Relaxed surfaces of Ti2CN (P4/nmm)

Miller indices refer to the conventional cell with roughly a = 3.0 Å, c = 8.6 Å. A slab's termination, or an adsorbate's site, needn't be the most stable one. Unless it was free, the lattice is the bulk crystal's, which may come from another functional.

A (001) slab (4 C, 4 N and 8 Ti atoms), relaxed in r2SCAN:
16
Lattice="3.0225 0 0 0 3.0225 0 0 0 29.7595" pbc="T T F"
N 0.756 0.756 7.341
Ti 2.267 2.267 7.484
C 2.267 2.267 9.47
Ti 0.756 0.756 9.552
C 0.756 0.756 11.691
Ti 2.267 2.267 11.658
Ti 0.756 0.756 13.761
N 2.267 2.267 13.83
N 0.756 0.756 15.93
Ti 2.267 2.267 15.998
Ti 0.756 0.756 18.101
C 2.267 2.267 18.069
Ti 2.267 2.267 20.208
C 0.756 0.756 20.29
Ti 0.756 0.756 22.275
N 2.267 2.267 22.419
